Relaxed structures: F-43m ScPdSb(100) on F-43m ZnTe(100)

2 cells of ScPdSb(100) on 2 of ZnTe(100), with [001] along [001]; the film is strained by −3.8% and −3.8% in the plane and +4.7% along its normal. The learned potential PET-MAD placed the film on the substrate, for up to three pairs of terminations. DFT then relaxed up to 6 Å on each side of the interface, with the rest of the substrate held and the rest of the film rigid, and the same atoms of each slab alone.

The interface (14 Pd, 14 Sb, 14 Sc, 12 Te and 12 Zn atoms), relaxed in r2SCAN+rVV10:
66
Lattice="4.303 4.303 0 -4.303 4.303 0 0 0 53.76" pbc="T T F"
Zn -0.003 0.005 6.995
Te 0.002 2.439 7.043
Te 0.004 6.177 7.039
Zn -2.15 2.154 8.634
Zn -2.147 6.455 8.632
Te -2.165 4.304 10.17
Te 2.165 4.303 10.17
Zn 0 0 11.694
Zn 0 4.303 11.694
Te 0 2.151 13.216
Te 0 6.455 13.216
Zn -2.151 2.151 14.737
Zn 2.151 2.151 14.737
Te -2.151 4.303 16.259
Te 2.151 4.303 16.259
Zn 0 0 17.78
Zn 0 4.303 17.78
Te -0.003 2.145 19.299
Te -0.003 6.46 19.299
Zn 2.148 2.149 20.818
Zn 2.148 6.452 20.818
Te -2.2 4.301 22.323
Te 2.193 4.3 22.324
Zn -0.004 4.301 23.671
Pd 4.3 4.3 24.004
Sb -0.005 2.192 25.489
Sc -2.159 4.301 25.527
Sc 2.151 4.301 25.526
Sb -0.005 6.409 25.49
Pd 2.146 2.149 27.169
Pd 2.146 6.452 27.169
Sc -0.006 2.156 28.806
Sb -2.165 4.301 28.814
Sb 2.152 4.301 28.815
Sc -0.006 6.446 28.806
Pd -0.007 4.301 30.455
Pd 4.296 4.301 30.455
Sb -0.005 2.149 32.111
Sc -2.157 4.301 32.111
Sc 2.146 4.301 32.111
Sb -0.005 6.452 32.111
Pd 2.145 2.149 33.767
Pd 2.145 6.452 33.767
Sc -0.005 2.15 35.424
Sb -2.156 4.301 35.423
Sb 2.147 4.301 35.423
Sc -0.005 6.452 35.424
Pd -0.007 4.301 37.08
Pd 4.296 4.301 37.08
Sb -0.005 2.149 38.735
Sc -2.157 4.301 38.736
Sc 2.146 4.301 38.736
Sb -0.005 6.452 38.735
Pd 2.145 2.149 40.392
Pd 2.145 6.452 40.392
Sc -0.009 2.153 42.039
Sb -2.154 4.304 42.026
Sb 2.148 4.301 42.025
Sc 0 6.456 42.038
Pd -0.005 0.004 43.663
Pd -0.005 4.305 43.663
Sc -2.153 4.289 45.282
Sc 2.152 4.326 45.28
Sb -0.112 2.158 45.406
Sb 0.114 6.458 45.401
Pd 2.151 2.157 46.77

The strained slab of F-43m ScPdSb(100) alone (14 Pd, 14 Sb and 14 Sc atoms), relaxed in r2SCAN+rVV10:
42
Lattice="4.303 4.303 0 -4.303 4.303 0 0 0 35.84" pbc="T T F"
Pd 4.293 4.3 6.614
Sb -0.01 2.268 7.929
Sb -0.01 6.333 7.93
Sc -2.139 4.3 8.078
Sc 2.118 4.3 8.078
Pd 2.141 2.149 9.687
Pd 2.141 6.452 9.687
Sc -0.011 2.143 11.295
Sb -2.161 4.301 11.319
Sb 2.139 4.301 11.319
Sc -0.011 6.458 11.295
Pd -0.012 4.301 12.954
Pd 4.291 4.301 12.954
Sb -0.01 2.15 14.61
Sc -2.162 4.301 14.61
Sc 2.141 4.301 14.61
Sb -0.01 6.452 14.61
Pd 2.14 2.15 16.266
Pd 2.14 6.453 16.266
Sc -0.01 2.15 17.922
Sb -2.161 4.301 17.922
Sb 2.142 4.301 17.922
Sc -0.01 6.453 17.922
Pd -0.012 4.301 19.578
Pd 4.291 4.301 19.578
Sb -0.01 2.15 21.234
Sc -2.162 4.301 21.235
Sc 2.141 4.301 21.235
Sb -0.01 6.452 21.234
Pd 2.14 2.15 22.89
Pd 2.14 6.453 22.89
Sc -0.014 2.153 24.538
Sb -2.159 4.304 24.525
Sb 2.143 4.301 24.524
Sc -0.004 6.457 24.536
Pd -0.01 4.306 26.162
Pd 4.293 4.308 26.162
Sc -2.158 4.289 27.781
Sc 2.147 4.326 27.778
Sb -0.116 2.158 27.905
Sb 0.109 6.458 27.9
Pd 2.146 2.158 29.269

The interface (14 Pd, 14 Sb, 14 Sc, 12 Te and 12 Zn atoms), relaxed in r2SCAN+rVV10:
66
Lattice="4.303 4.303 0 -4.303 4.303 0 0 0 56" pbc="T T F"
Te 0.006 6.438 7.116
Zn -1.569 6.461 9.043
Zn 1.576 6.464 9.048
Te -2.152 4.312 10.439
Te 2.153 4.307 10.437
Zn 0 0.021 11.977
Zn 0.001 4.281 11.975
Te 0 2.151 13.489
Te 0 6.455 13.489
Zn -2.151 2.151 15.01
Zn 2.151 2.151 15.01
Te -2.151 4.303 16.531
Te 2.151 4.303 16.531
Zn 0 0 18.053
Zn 0 4.303 18.053
Te 0 2.151 19.574
Te 0 6.455 19.574
Zn -2.189 6.363 21.09
Zn 2.189 6.376 21.097
Te -2.078 4.226 22.638
Te 2.129 4.211 22.622
Zn 0.056 5.182 23.985
Zn 0.036 7.997 24.054
Te -0.098 1.814 25.413
Pd -0.156 6.501 26.04
Sc -2.222 2.392 27.42
Sc 1.846 2.393 27.52
Sb 4.105 4.33 27.691
Sb -0.215 4.515 27.799
Pd -2.433 4.604 29.305
Pd 2.018 4.614 29.289
Sb -2.361 2.455 30.932
Sb 1.942 2.457 30.929
Sc -0.207 4.614 30.929
Sc -0.211 0.319 30.983
Pd -0.21 2.461 32.59
Pd -0.21 6.764 32.59
Sb -0.208 0.309 34.245
Sc -2.36 2.461 34.246
Sc 1.943 2.461 34.246
Sb -0.208 4.612 34.245
Pd -2.362 4.612 35.902
Pd 1.941 4.612 35.902
Sc -0.209 0.309 37.558
Sb -2.36 2.461 37.558
Sb 1.943 2.461 37.558
Sc -0.209 4.612 37.558
Pd -0.21 2.461 39.214
Pd -0.21 6.764 39.214
Sb -0.208 0.309 40.87
Sc -2.36 2.461 40.871
Sc 1.943 2.461 40.871
Sb -0.208 4.612 40.87
Pd -2.362 4.612 42.526
Pd 1.941 4.612 42.526
Sc -0.213 0.313 44.173
Sb -2.358 2.464 44.161
Sb 1.945 2.461 44.16
Sc -0.203 4.616 44.172
Pd -0.208 2.465 45.798
Pd -0.208 6.77 45.798
Sc -2.356 2.449 47.417
Sc 1.949 2.486 47.414
Sb -0.315 0.317 47.541
Sb -0.09 4.618 47.535
Pd -2.356 4.62 48.905
